Relaxed point defects in ZnMg4Se5 (Cmc21)

Each is one defect in a periodic cell, named by the atoms that it adds and removes. Nearby atoms may have rearranged, and its site needn't be the most stable one. Unless it was free, the lattice is the bulk crystal's, which may come from another functional.

Mg in place of one Se atom (Mg25Se29Zn6, charge +2), relaxed in r2SCAN+rVV10:
60
Lattice="0 7.2047 -6.7361 -10.4258 3.6023 0 0 7.2047 13.4723" pbc="T T T"
Se -4.089 9.604 -4.173
Se -1.959 6.118 -4.114
Se -8.418 9.711 -4.112
Zn -10.402 8.524 -3.424
Mg -6.249 8.487 -3.35
Mg -1.956 8.565 -3.251
Zn -0.021 2.458 -1.735
Se -4.19 4.876 -0.806
Se -10.419 8.328 -0.794
Se -6.231 8.485 -0.801
Se -8.513 4.924 -0.69
Se -1.964 8.442 -0.719
Se -8.454 12.055 -0.689
Mg -4.167 2.481 0.01
Mg -6.269 6.097 0.017
Mg -2.1 6.019 0.074
Mg -8.312 9.627 0.075
Mg -4.11 9.634 0.067
Zn -0.009 9.641 0.169
Mg -10.367 6.259 1.038
Se -1.957 5.852 2.621
Se -6.331 5.969 2.57
Se -8.493 9.442 2.622
Se -4.147 9.508 2.622
Se -0.002 9.656 2.607
Se -6.267 13.116 2.649
Zn -0.018 4.417 3.353
Mg -4.178 4.814 3.408
Mg -2.029 8.314 3.43
Mg -6.293 8.382 3.428
Mg -8.397 11.913 3.421
Mg -4.131 11.934 3.426
Zn -0.006 11.96 3.44
Mg -8.452 4.937 3.521
Se -0.016 4.627 5.827
Se -10.419 15.526 5.919
Se -4.193 4.83 5.964
Se -6.254 8.423 5.988
Se -2.037 8.383 6.021
Se -8.41 11.978 6.014
Se -4.152 12.066 5.995
Se -6.265 15.674 5.972
Zn -0.012 9.573 6.483
Mg -2.034 5.915 6.761
Mg -6.285 6.014 6.825
Mg -8.421 9.511 6.762
Mg -4.158 9.634 6.792
Mg -6.292 13.24 6.762
Mg -2.024 13.196 6.783
Mg -8.391 16.805 6.786
Se -2 5.924 9.35
Se -8.447 9.54 9.349
Se -0.007 9.708 9.309
Se -6.251 13.262 9.331
Se -4.208 9.63 9.364
Mg -2.164 8.342 10.064
Mg -6.31 8.354 10.14
Mg -8.277 11.96 10.055
Mg -4.116 12.082 10.11
Se -1.927 8.516 12.774

Mg in place of one Se atom (Mg25Se29Zn6, charge +4), relaxed in r2SCAN+rVV10:
60
Lattice="0 7.2047 -6.7361 -10.4258 3.6023 0 0 7.2047 13.4723" pbc="T T T"
Se -2.026 5.837 -4.212
Se -8.507 9.63 -4.249
Se -4.177 9.754 -4.211
Mg -2.149 8.244 -3.709
Zn -10.403 8.296 -3.418
Mg -6.359 8.626 -3.366
Mg -9.006 11.833 -3.225
Mg -6.426 6.1 -1.185
Se -0.014 4.76 -0.96
Se -2.076 8.639 -1.049
Se -6.278 8.555 -0.813
Se -8.466 12.102 -0.821
Se -8.532 4.846 -0.743
Se -4.199 4.927 -0.62
Mg -1.93 6.199 -0.181
Mg -4.204 2.316 -0.145
Zn -0.097 2.49 -0.078
Mg -8.428 9.644 -0.058
Zn -0.025 9.67 0.011
Mg -4.213 9.762 0.005
Mg -4.131 4.975 1.949
Se -0.191 2.653 2.447
Se -0.106 9.719 2.425
Se -1.952 6.064 2.48
Se -4.145 9.614 2.53
Se -8.406 9.733 2.504
Se -6.267 13.113 2.53
Zn -10.225 8.537 3.357
Zn -0.085 11.982 3.373
Mg -8.476 12.18 3.398
Mg -2.079 8.488 3.478
Mg -4.136 12.046 3.461
Mg -6.286 9.122 3.661
Mg -2.277 3.825 4.301
Se -4.177 4.896 5.657
Se -0.169 4.765 5.79
Se -0.079 11.86 5.814
Se -6.343 8.431 6.028
Se -2.106 8.479 5.998
Se -8.493 12.013 5.964
Se -4.325 12.006 6.022
Se -6.36 15.589 6.01
Mg -8.51 16.781 6.642
Mg -6.278 5.992 6.72
Zn -0.066 9.606 6.742
Mg -2.117 13.097 6.668
Mg -2.201 6.103 6.832
Mg -8.483 9.611 6.811
Mg -4.212 9.617 6.901
Mg -6.414 13.194 6.871
Se -0.055 9.662 9.194
Se -8.48 9.516 9.349
Se -2.053 6.007 9.352
Se -4.26 9.542 9.465
Se -6.324 13.262 9.567
Mg -8.558 11.925 10.129
Mg -4.156 11.959 10.065
Mg -6.376 8.298 10.169
Mg -2.071 8.426 10.156
Se -2.035 8.389 12.74

Mg in place of one Se atom (Mg25Se29Zn6, charge -2), loosely relaxed in r2SCAN+rVV10:
60
Lattice="0 7.2047 -6.7361 -10.4258 3.6023 0 0 7.2047 13.4723" pbc="T T T"
Se -2.027 5.956 -4.194
Se -8.442 9.619 -4.15
Se -4.199 9.56 -4.147
Zn -0.003 4.76 -3.408
Mg -2.056 8.402 -3.353
Mg -6.318 8.472 -3.269
Se -0.052 4.591 -1.005
Se -8.438 4.82 -0.757
Se -4.218 4.824 -0.785
Se -2.084 8.299 -0.784
Se -8.47 12.018 -0.786
Se -6.364 8.476 -0.71
Mg -4.167 2.405 0.042
Zn -0.05 2.394 0.055
Mg -6.312 6.039 0.065
Zn -0.105 9.547 0.066
Mg -8.616 9.582 0.123
Mg -4.142 9.567 0.052
Mg -2.008 5.769 0.308
Zn -0.299 7.107 1.798
Se -0.052 2.53 2.503
Se -0.016 9.821 2.547
Se -6.178 5.895 2.61
Se -3.997 9.425 2.641
Se -6.287 13.098 2.589
Se -8.328 9.458 2.691
Mg -3.753 4.914 3.167
Mg -0.634 5.086 3.326
Zn -10.416 15.706 3.344
Mg -8.415 4.883 3.379
Mg -6.171 8.319 3.405
Mg -8.486 11.933 3.377
Mg -4.146 11.877 3.365
Mg -1.883 8.049 3.641
Se -0.009 11.932 5.847
Se -0.095 4.635 5.894
Se -4.179 4.77 5.898
Se -4.226 12.014 5.939
Se -6.292 15.613 5.935
Se -6.287 8.377 5.994
Se -8.459 12.001 5.957
Se -2.065 8.468 6.17
Mg -6.297 5.916 6.741
Mg -8.48 9.526 6.698
Mg -2.076 13.176 6.72
Mg -2.085 5.959 6.752
Mg -4.222 9.622 6.82
Zn -0.006 9.635 6.752
Mg -6.341 13.202 6.759
Mg -8.402 16.798 6.766
Se -10.421 13.275 9.206
Se -2.074 5.995 9.349
Se -8.392 9.65 9.294
Se -6.272 13.257 9.321
Se -4.242 9.612 9.371
Mg -6.339 8.338 10.107
Mg -2.078 8.443 10.079
Mg -4.167 12.046 10.15
Mg -8.368 12.063 10.152
Se -2.051 8.405 12.66

Mg in place of one Se atom (Mg25Se29Zn6, charge -4), relaxed in r2SCAN+rVV10:
60
Lattice="0 7.2047 -6.7361 -10.4258 3.6023 0 0 7.2047 13.4723" pbc="T T T"
Se -1.99 5.973 -4.194
Se -8.363 9.519 -4.175
Se -4.156 9.592 -4.211
Mg -6.219 8.364 -3.407
Mg -2.038 8.443 -3.393
Zn -10.398 8.4 -3.317
Mg -8.27 11.914 -3.241
Se -0.031 4.738 -0.883
Se -8.343 4.88 -0.853
Se -2.002 8.439 -0.858
Se -4.104 4.893 -0.82
Se -6.227 8.397 -0.847
Se -8.426 11.956 -0.688
Zn -10.39 6.041 -0.059
Mg -4.087 2.475 -0.016
Mg -4.101 9.646 0
Mg -6.215 6.021 0.069
Mg -8.378 9.515 0.112
Zn -0.043 9.57 0.174
Mg -1.987 6.107 0.424
Se -10.302 5.732 2.372
Se -4.273 9.814 2.539
Se -6.199 5.861 2.6
Se -8.179 9.294 2.604
Se -0.069 9.835 2.576
Se -6.394 13.222 2.723
Zn -1.704 6.208 2.86
Mg -0.014 4.502 3.31
Mg -3.811 4.955 3.301
Mg -2.251 8.539 3.333
Zn -0.056 12.127 3.317
Mg -4.136 12.24 3.252
Mg -6.055 8.275 3.459
Mg -9.841 11.087 3.46
Mg -1.953 6.038 5.421
Se -8.545 11.943 5.815
Se -10.388 15.601 5.841
Se -4.164 12.095 5.877
Se -6.238 15.694 5.932
Se -4.252 4.823 5.967
Se -10.271 8.169 5.959
Se -6.206 8.396 6.029
Se -2.041 8.614 6.033
Mg -6.393 13.187 6.479
Mg -2.029 13.222 6.707
Zn -10.414 13.261 6.719
Mg -8.368 16.865 6.727
Mg -8.373 9.572 6.784
Mg -4.152 9.691 6.788
Mg -6.291 5.96 6.944
Se -6.22 13.193 9.119
Se -1.979 6.076 9.16
Se -10.383 13.353 9.204
Se -8.385 9.686 9.347
Se -4.176 9.651 9.349
Mg -2.012 8.419 9.997
Mg -6.301 8.411 10.086
Mg -8.324 12.106 10.055
Mg -4.135 12.064 10.115
Se -1.984 8.451 12.6

Mg in place of one Se atom (Mg25Se29Zn6, charge +1, atomic moments summing to 0.4 μB), relaxed in r2SCAN+rVV10:
60
Lattice="0 7.2047 -6.7361 -10.4258 3.6023 0 0 7.2047 13.4723" pbc="T T T"
Se -1.964 6.032 -4.092
Se -8.323 9.52 -4.101
Se -3.979 9.573 -4.118
Zn -10.384 8.491 -3.379
Mg -6.131 8.415 -3.316
Mg -1.693 8.537 -3.32
Mg -8.645 11.972 -3.327
Zn -0.011 2.439 -1.648
Se -4.189 4.861 -0.762
Se -10.421 8.327 -0.782
Se -6.227 8.465 -0.767
Se -1.961 8.453 -0.765
Se -8.457 12.047 -0.76
Se -8.48 4.89 -0.698
Mg -4.095 9.638 0.043
Mg -4.148 2.469 0.076
Mg -6.274 6.079 0.069
Mg -2.095 6.051 0.085
Mg -8.317 9.647 0.082
Zn -10.424 13.258 0.101
Mg -10.373 6.248 1.218
Se -6.436 5.919 2.609
Se -2.09 6.027 2.628
Se -8.491 9.543 2.621
Se -4.213 9.557 2.605
Se -0.005 9.691 2.561
Se -6.278 13.168 2.612
Zn -0.131 4.525 3.225
Mg -4.216 4.817 3.388
Mg -6.351 8.368 3.397
Mg -2.072 8.436 3.426
Mg -8.396 11.972 3.411
Mg -4.162 11.972 3.402
Zn -0.004 11.972 3.425
Se -0.022 4.663 5.783
Se -10.414 15.533 5.91
Se -4.199 4.843 5.956
Se -6.26 8.44 5.965
Se -2.029 8.42 6.023
Se -8.401 12.01 6.012
Se -4.147 12.074 5.975
Se -6.245 15.677 5.977
Zn -0.001 9.592 6.542
Mg -2.026 5.932 6.729
Mg -8.437 9.527 6.733
Mg -6.312 6.017 6.776
Mg -4.166 9.643 6.782
Mg -6.276 13.246 6.778
Mg -2.016 13.186 6.815
Mg -8.383 16.789 6.814
Se -2.008 5.919 9.326
Se -8.443 9.552 9.331
Se -6.202 13.202 9.34
Se -4.197 9.601 9.351
Se -0.001 9.661 9.356
Mg -2.157 8.322 10.09
Mg -6.311 8.378 10.144
Mg -8.259 11.957 10.095
Mg -4.091 12.022 10.157
Se -1.95 8.487 12.769

Mg in place of one Se atom (Mg25Se29Zn6, charge -1, atomic moments summing to 0.3 μB), loosely relaxed in r2SCAN+rVV10:
60
Lattice="0 7.2047 -6.7361 -10.4258 3.6023 0 0 7.2047 13.4723" pbc="T T T"
Se -2.028 5.96 -4.171
Se -8.462 9.611 -4.129
Se -4.195 9.606 -4.132
Zn -0.023 4.754 -3.377
Mg -2.062 8.413 -3.382
Mg -6.316 8.455 -3.304
Se -0.046 4.609 -0.951
Se -8.44 4.8 -0.761
Se -4.192 4.831 -0.755
Se -2.083 8.366 -0.811
Se -8.475 12.03 -0.779
Se -6.333 8.441 -0.741
Zn -0.037 2.374 0.045
Mg -4.165 9.584 0.037
Zn -0.095 9.596 0.034
Mg -4.163 2.403 0.054
Mg -6.319 6.014 0.064
Mg -8.518 9.571 0.056
Mg -2.019 5.892 0.197
Zn -0.233 7.151 1.669
Se -0.061 2.558 2.494
Se -0.04 9.717 2.547
Se -6.214 5.92 2.614
Se -4.056 9.438 2.615
Se -6.24 13.136 2.587
Se -8.379 9.529 2.661
Mg -3.831 4.933 3.274
Mg -0.577 5.062 3.306
Mg -8.432 4.88 3.379
Mg -6.229 8.339 3.407
Mg -4.132 11.884 3.392
Mg -8.385 12.002 3.406
Zn -0.002 12.031 3.401
Mg -2.017 8.01 3.507
Se -0.086 4.676 5.885
Se -4.192 4.791 5.934
Se -0.016 11.902 5.873
Se -6.291 8.397 5.982
Se -8.449 12.002 5.974
Se -4.216 11.996 5.955
Se -6.284 15.61 5.961
Se -2.048 8.41 6.061
Mg -6.309 5.952 6.745
Mg -8.464 9.538 6.73
Mg -2.076 13.163 6.739
Mg -2.089 5.948 6.802
Mg -4.184 9.589 6.801
Zn -0.026 9.601 6.755
Mg -6.325 13.193 6.782
Mg -8.409 16.78 6.781
Se -0.014 9.667 9.213
Se -8.422 9.589 9.32
Se -6.276 13.221 9.344
Se -2.043 5.968 9.375
Se -4.21 9.595 9.36
Mg -6.313 8.362 10.133
Mg -2.068 8.421 10.121
Mg -8.393 12.027 10.142
Mg -4.155 12.026 10.162
Se -2.046 8.399 12.692

Mg in place of one Se atom (Mg25Se29Zn6, charge -3, atomic moments summing to 0.4 μB), relaxed in r2SCAN+rVV10:
60
Lattice="0 7.2047 -6.7361 -10.4258 3.6023 0 0 7.2047 13.4723" pbc="T T T"
Se -1.992 5.951 -4.193
Se -8.364 9.538 -4.169
Se -4.105 9.617 -4.194
Mg -6.196 8.388 -3.427
Zn -10.396 8.406 -3.326
Mg -2.034 8.389 -3.338
Se -8.319 4.848 -0.854
Se -10.396 8.294 -0.882
Se -6.179 8.389 -0.868
Se -4.076 4.86 -0.773
Se -1.99 8.323 -0.783
Se -8.438 11.99 -0.74
Zn -10.386 5.968 -0.093
Mg -4.085 2.424 -0.017
Mg -8.313 9.542 0.014
Mg -4.063 9.602 0.026
Mg -6.202 6.014 0.053
Zn -0.07 9.607 0.08
Mg -1.92 5.931 0.457
Se -10.356 5.784 2.361
Se -8.107 9.413 2.523
Se -0.044 9.855 2.506
Se -6.22 5.906 2.59
Se -4.191 9.738 2.57
Se -6.411 13.174 2.694
Zn -1.728 6.297 2.96
Mg -10.329 8.217 3.086
Mg -4.155 12.198 3.231
Mg -3.884 4.978 3.32
Zn -0.08 12.137 3.316
Mg -8.304 4.746 3.449
Mg -6.067 8.303 3.468
Mg -9.727 11.179 3.476
Mg -2.14 8.679 3.565
Mg -2.041 6.132 5.595
Se -10.367 8.188 5.776
Se -8.565 11.946 5.836
Se -10.397 15.595 5.827
Se -4.182 12.094 5.859
Se -6.249 15.667 5.939
Se -4.257 4.784 5.967
Se -6.256 8.399 6.027
Se -2.075 8.679 6.172
Mg -6.394 13.176 6.517
Mg -8.463 9.539 6.75
Mg -2.044 13.206 6.705
Mg -8.368 16.843 6.731
Mg -4.244 9.736 6.839
Zn -10.388 13.298 6.765
Mg -6.308 5.957 6.919
Se -2.001 6.047 9.104
Se -6.205 13.195 9.146
Se -10.371 13.346 9.234
Se -8.415 9.657 9.312
Se -4.223 9.637 9.387
Mg -2.033 8.404 9.955
Mg -6.342 8.363 10.09
Mg -8.309 12.078 10.054
Mg -4.13 12.049 10.155
Se -1.986 8.418 12.566

Zn in place of one Se atom (Mg24Se29Zn7, charge +4), relaxed in r2SCAN+rVV10:
60
Lattice="0 7.2047 -6.7361 -10.4258 3.6023 0 0 7.2047 13.4723" pbc="T T T"
Se -8.396 9.636 -4.291
Se -1.893 6.085 -4.181
Se -4.243 9.663 -4.167
Mg -6.388 8.339 -3.446
Zn -10.33 8.518 -3.386
Mg -7.929 11.805 -3.18
Mg -2.498 8.241 -3.104
Zn -10.261 6.104 -1.078
Se -8.302 4.817 -0.859
Se -6.152 8.447 -0.888
Se -10.276 8.465 -0.942
Se -4.042 4.88 -0.85
Se -1.976 8.576 -0.712
Se -8.383 12.032 -0.744
Se -1.99 1.494 -0.58
Mg -1.863 6.162 -0.145
Mg -6.243 6.072 0.01
Mg -8.215 9.602 0.06
Mg -4.153 9.659 0.148
Zn -10.333 13.241 0.076
Zn -2.883 3.521 0.922
Se -1.963 5.555 2.384
Se -10.416 13.213 2.512
Se -6.162 6.033 2.565
Se -8.362 9.53 2.623
Se -4.156 9.505 2.681
Se -6.234 13.034 2.655
Mg -2.028 8.424 3.451
Mg -4.11 11.927 3.512
Zn -0.024 11.884 3.456
Mg -8.38 11.987 3.476
Mg -4.162 4.821 3.602
Mg -6.26 8.386 3.57
Zn -10.357 8.798 3.626
Se -0.003 4.713 5.933
Se -0.056 11.891 5.906
Se -6.344 15.556 5.887
Se -1.96 8.36 6.018
Se -8.453 12.02 6.03
Se -4.144 4.862 6.089
Se -6.237 8.434 6.1
Se -4.118 12.014 6.073
Mg -8.43 16.781 6.617
Mg -6.284 13.157 6.73
Mg -2.025 13.279 6.724
Mg -8.383 9.6 6.804
Mg -4.077 9.573 6.778
Zn 0 9.615 6.81
Mg -6.273 6.017 6.872
Mg -2.02 5.975 6.929
Se -8.513 9.516 9.341
Se -6.181 13.157 9.291
Se -10.353 13.358 9.354
Se -1.997 5.951 9.486
Se -4.174 9.506 9.473
Mg -4.014 12.039 9.881
Mg -8.275 11.94 10.025
Mg -6.467 8.231 10.053
Mg -1.932 8.39 10.081
Mg -4.298 9.578 12.086

Zn in place of one Se atom (Mg24Se29Zn7, charge -2), relaxed in r2SCAN+rVV10:
60
Lattice="0 7.2047 -6.7361 -10.4258 3.6023 0 0 7.2047 13.4723" pbc="T T T"
Se -2.018 5.929 -4.248
Se -8.262 9.462 -4.231
Se -3.884 9.525 -4.093
Zn -10.374 8.451 -3.483
Mg -6.097 8.4 -3.362
Mg -8.846 11.806 -3.263
Mg -1.546 8.272 -3.203
Se -0.008 4.767 -1.067
Se -8.377 4.796 -0.963
Se -6.276 8.399 -0.785
Se -4.152 4.828 -0.739
Se -2.024 8.399 -0.657
Se -8.429 11.991 -0.688
Zn -0.013 2.381 -0.014
Mg -6.35 5.961 0.042
Mg -4.167 9.599 0.016
Zn -0.007 9.637 0.02
Mg -4.009 2.395 0.08
Mg -1.969 5.934 0.106
Mg -8.455 9.529 0.061
Zn -0.004 2.686 2.264
Se -0.014 9.724 2.509
Se -6.521 5.862 2.607
Se -4.284 9.614 2.58
Se -8.472 9.654 2.62
Se -6.257 13.281 2.574
Se -2.15 6.089 2.655
Mg -4.246 4.793 3.325
Mg -6.417 8.331 3.321
Mg -2.113 8.498 3.339
Mg -4.17 12.039 3.339
Mg -8.367 12.058 3.347
Zn -10.423 15.626 3.327
Zn -0.126 4.659 3.444
Se -10.402 15.559 5.802
Se -4.215 4.821 5.923
Se -6.272 8.42 5.898
Se -2.001 8.465 5.926
Se -4.166 12.038 5.887
Se -8.388 12.07 5.935
Se -0.006 4.761 5.975
Se -6.184 15.68 5.96
Mg -6.323 6.008 6.744
Mg -2.072 6 6.685
Mg -8.383 9.617 6.724
Mg -4.16 9.623 6.676
Mg -2.032 13.239 6.673
Zn -10.409 13.27 6.702
Mg -6.252 13.255 6.728
Mg -8.352 16.849 6.698
Se -10.411 13.304 9.142
Se -4.183 9.615 9.229
Se -2.026 5.969 9.253
Se -8.402 9.604 9.289
Se -6.158 13.184 9.278
Mg -2.05 8.424 9.971
Mg -8.337 12.065 10.003
Mg -6.266 8.476 10.147
Mg -4.077 11.986 10.165
Se -2.038 8.393 12.484

Zn in place of one Se atom (Mg24Se29Zn7, charge -4), relaxed in r2SCAN+rVV10:
60
Lattice="0 7.2047 -6.7361 -10.4258 3.6023 0 0 7.2047 13.4723" pbc="T T T"
Se -8.508 9.738 -4.281
Se -2.149 5.933 -4.211
Se -4.391 9.51 -3.842
Zn -0.042 4.956 -3.461
Mg -6.556 8.408 -3.294
Mg -1.994 8.386 -3.128
Se -10.241 8.242 -1.095
Se -8.094 4.686 -1.041
Se -8.5 12.062 -0.974
Se -6.29 8.337 -0.722
Se -3.952 4.724 -0.59
Se -2.01 8.138 -0.52
Mg -4.101 9.501 -0.077
Mg -8.416 9.653 -0.06
Zn -0.082 9.533 -0.035
Mg -6.136 5.889 0.072
Zn -9.971 5.836 0.173
Mg -3.17 2.478 0.617
Mg -1.618 5.116 0.707
Zn -0.849 2.77 2.025
Se -4.263 9.7 2.519
Se -0.011 9.738 2.484
Se -8.422 9.763 2.52
Se -6.29 13.342 2.534
Se -6.478 5.962 2.596
Mg -9.144 5.222 2.945
Se -2.219 6.125 3.038
Mg -6.376 8.422 3.228
Mg -4.139 12.131 3.23
Zn -10.284 8.025 3.329
Mg -2.141 8.575 3.335
Zn -0.039 12.051 3.276
Mg -4.348 4.792 3.445
Mg -8.369 12.112 3.367
Se -6.259 8.449 5.837
Se -4.142 12.046 5.81
Se -10.369 15.546 5.761
Se -10.393 8.282 5.906
Se -2.02 8.556 5.937
Se -8.367 12.058 5.947
Se -4.303 4.792 6.032
Se -6.028 15.681 6.029
Mg -2.071 6.004 6.342
Mg -6.445 6.022 6.681
Mg -8.391 9.58 6.696
Mg -4.185 9.669 6.702
Mg -2.006 13.217 6.7
Zn -10.394 13.282 6.696
Mg -6.203 13.284 6.723
Mg -8.242 16.759 6.667
Se -1.992 5.998 9.047
Se -10.412 13.363 9.125
Se -8.395 9.584 9.258
Se -4.205 9.639 9.252
Se -6.205 13.194 9.285
Mg -2.044 8.41 9.932
Mg -8.372 12.05 9.949
Mg -6.262 8.499 10.254
Mg -4.128 11.978 10.333
Se -1.818 8.273 12.403

Zn in place of one Se atom (Mg24Se29Zn7, charge +3, atomic moments summing to 0.4 μB), relaxed in r2SCAN+rVV10:
60
Lattice="0 7.2047 -6.7361 -10.4258 3.6023 0 0 7.2047 13.4723" pbc="T T T"
Se -8.446 9.598 -4.218
Se -4.22 9.561 -4.194
Se -2.025 5.963 -3.966
Zn -10.33 8.295 -3.423
Mg -6.358 8.384 -3.387
Mg -2.073 8.499 -3.379
Mg -2.028 5.932 -1.16
Se -10.329 8.243 -0.95
Se -8.391 12.081 -0.883
Se -8.434 4.783 -0.8
Se -4.22 4.794 -0.802
Se -1.969 8.438 -0.793
Se -6.243 8.512 -0.837
Mg -6.329 6.06 -0.113
Mg -8.396 9.642 -0.083
Mg -4.102 9.614 -0.077
Mg -4.167 2.373 -0.024
Zn -10.406 5.984 -0.046
Zn -10.387 13.176 -0.045
Se -0.058 2.546 2.435
Se -10.363 13.367 2.407
Se -6.352 6.077 2.469
Se -8.461 9.68 2.503
Se -4.205 9.674 2.488
Se -6.227 13.17 2.489
Mg -4.5 4.681 3.309
Mg -8.442 4.821 3.28
Mg -6.313 8.476 3.31
Zn -10.068 8.239 3.435
Mg -2.04 8.858 3.37
Mg -8.355 12.094 3.365
Mg -4.211 12.033 3.522
Zn -10.343 15.599 3.479
Zn -1.94 5.993 4.516
Se -3.982 4.933 5.831
Se -0.074 4.782 5.867
Se -1.956 8.257 5.876
Se -6.276 8.442 5.857
Se -0.021 11.855 5.913
Se -8.391 12.014 5.907
Se -6.252 15.577 5.906
Se -4.155 11.965 6.056
Mg -6.278 6.058 6.684
Mg -8.367 16.747 6.696
Mg -4.163 9.535 6.758
Mg -8.336 9.634 6.763
Zn -10.321 13.195 6.756
Mg -6.285 13.195 6.783
Mg -2.035 13.149 6.853
Mg -2.016 6.001 7.233
Se -0.05 9.629 9.183
Se -4.147 9.496 9.294
Se -8.425 9.568 9.307
Se -6.317 13.173 9.324
Se -2.002 5.972 9.651
Mg -6.292 8.37 10.098
Mg -4.262 11.909 10.079
Mg -8.429 12.001 10.117
Mg -2.043 8.46 10.272
Se -2.003 8.386 12.815

Zn in place of one Se atom (Mg24Se29Zn7, charge -1, atomic moments summing to 0.4 μB), relaxed in r2SCAN+rVV10:
60
Lattice="0 7.2047 -6.7361 -10.4258 3.6023 0 0 7.2047 13.4723" pbc="T T T"
Se -8.31 9.494 -4.256
Se -1.922 6.161 -4.165
Se -4.005 9.59 -4.139
Zn -10.392 8.453 -3.457
Mg -6.163 8.408 -3.371
Mg -8.633 11.869 -3.379
Mg -1.71 8.656 -3.195
Se -8.254 4.717 -1.047
Se -10.411 8.294 -1.028
Se -4.12 4.836 -0.794
Se -6.28 8.421 -0.799
Se -8.484 11.987 -0.763
Se -2.018 8.415 -0.666
Zn -10.18 5.889 -0.09
Mg -4.002 2.409 0.02
Mg -1.961 5.93 0.047
Mg -6.296 5.977 -0.016
Mg -4.174 9.611 0.025
Mg -8.457 9.53 0.054
Zn -0.021 9.616 0.102
Zn -10.313 6.401 2.162
Se -6.46 5.918 2.553
Se -2.175 6.087 2.613
Se -8.641 9.454 2.625
Se -4.303 9.611 2.585
Se -0.023 9.686 2.556
Se -6.319 13.194 2.574
Mg -4.266 4.828 3.342
Mg -6.441 8.364 3.334
Mg -2.139 8.492 3.373
Mg -8.427 11.911 3.355
Mg -4.185 12.032 3.376
Zn 0 12.003 3.35
Zn -0.482 4.53 3.624
Se -10.396 15.538 5.819
Se -4.226 4.827 5.928
Se -6.268 8.408 5.912
Se -2.01 8.44 5.943
Se -8.394 12.036 5.939
Se -4.111 12.034 5.931
Se -6.14 15.637 5.915
Se -0.065 4.735 6.032
Mg -6.361 5.984 6.74
Mg -8.391 9.588 6.707
Mg -4.149 9.614 6.721
Zn -10.419 13.247 6.701
Mg -6.234 13.222 6.696
Mg -1.986 13.255 6.737
Mg -8.308 16.778 6.656
Mg -2.118 6.013 6.771
Se -10.416 13.326 9.146
Se -6.146 13.206 9.245
Se -2.036 5.981 9.326
Se -8.416 9.569 9.265
Se -4.15 9.635 9.279
Mg -8.322 12.048 9.908
Mg -6.268 8.434 10.099
Mg -2.021 8.439 10.057
Mg -4.011 12.073 10.11
Se -1.917 8.436 12.591

Zn in place of one Se atom (Mg24Se29Zn7, charge -3, atomic moments summing to 0.4 μB), loosely relaxed in r2SCAN+rVV10:
60
Lattice="0 7.2047 -6.7361 -10.4258 3.6023 0 0 7.2047 13.4723" pbc="T T T"
Se -2.138 5.989 -4.188
Se -8.553 9.743 -4.231
Se -4.448 9.553 -3.94
Zn -0.068 4.938 -3.373
Mg -6.578 8.418 -3.313
Mg -2.153 8.47 -3.259
Se -8.108 4.643 -1.047
Se -10.374 8.224 -0.973
Se -8.505 12.042 -0.961
Se -4.029 4.73 -0.683
Se -2.024 8.343 -0.66
Se -6.329 8.361 -0.744
Mg -4.179 9.575 -0.064
Mg -6.193 5.915 0.045
Mg -8.474 9.624 -0.03
Zn 0.001 9.598 0.013
Zn -9.989 5.651 0.191
Mg -1.889 5.854 0.176
Mg -3.135 2.569 0.58
Zn -0.776 2.804 2.029
Se -4.215 9.637 2.522
Se -8.443 9.69 2.549
Se -0.005 9.695 2.5
Se -6.275 13.276 2.531
Se -6.38 5.963 2.579
Se -2.027 6.004 2.733
Mg -8.986 5.258 2.952
Mg -6.359 8.416 3.24
Mg -2.098 8.436 3.321
Zn -0.003 11.997 3.33
Mg -4.156 12.057 3.304
Mg -4.202 4.819 3.369
Mg -8.364 12.056 3.377
Zn -10.189 7.921 3.511
Se -6.261 8.422 5.842
Se -10.364 15.525 5.801
Se -2.003 8.466 5.923
Se -4.146 12.006 5.868
Se -4.238 4.837 5.964
Se -10.413 8.334 5.982
Se -8.368 12.049 5.959
Se -6.015 15.673 6.029
Mg -2.067 5.996 6.644
Mg -6.418 5.994 6.674
Mg -8.355 9.587 6.724
Mg -4.166 9.606 6.699
Mg -2.009 13.187 6.715
Zn -10.402 13.258 6.708
Mg -6.21 13.28 6.725
Mg -8.232 16.718 6.708
Se -0.006 9.768 9.149
Se -1.999 5.975 9.218
Se -8.392 9.547 9.281
Se -4.2 9.611 9.252
Se -6.247 13.206 9.285
Mg -8.397 12.021 9.941
Mg -2.045 8.428 9.99
Mg -4.161 11.987 10.23
Mg -6.256 8.45 10.256
Se -1.799 8.269 12.46
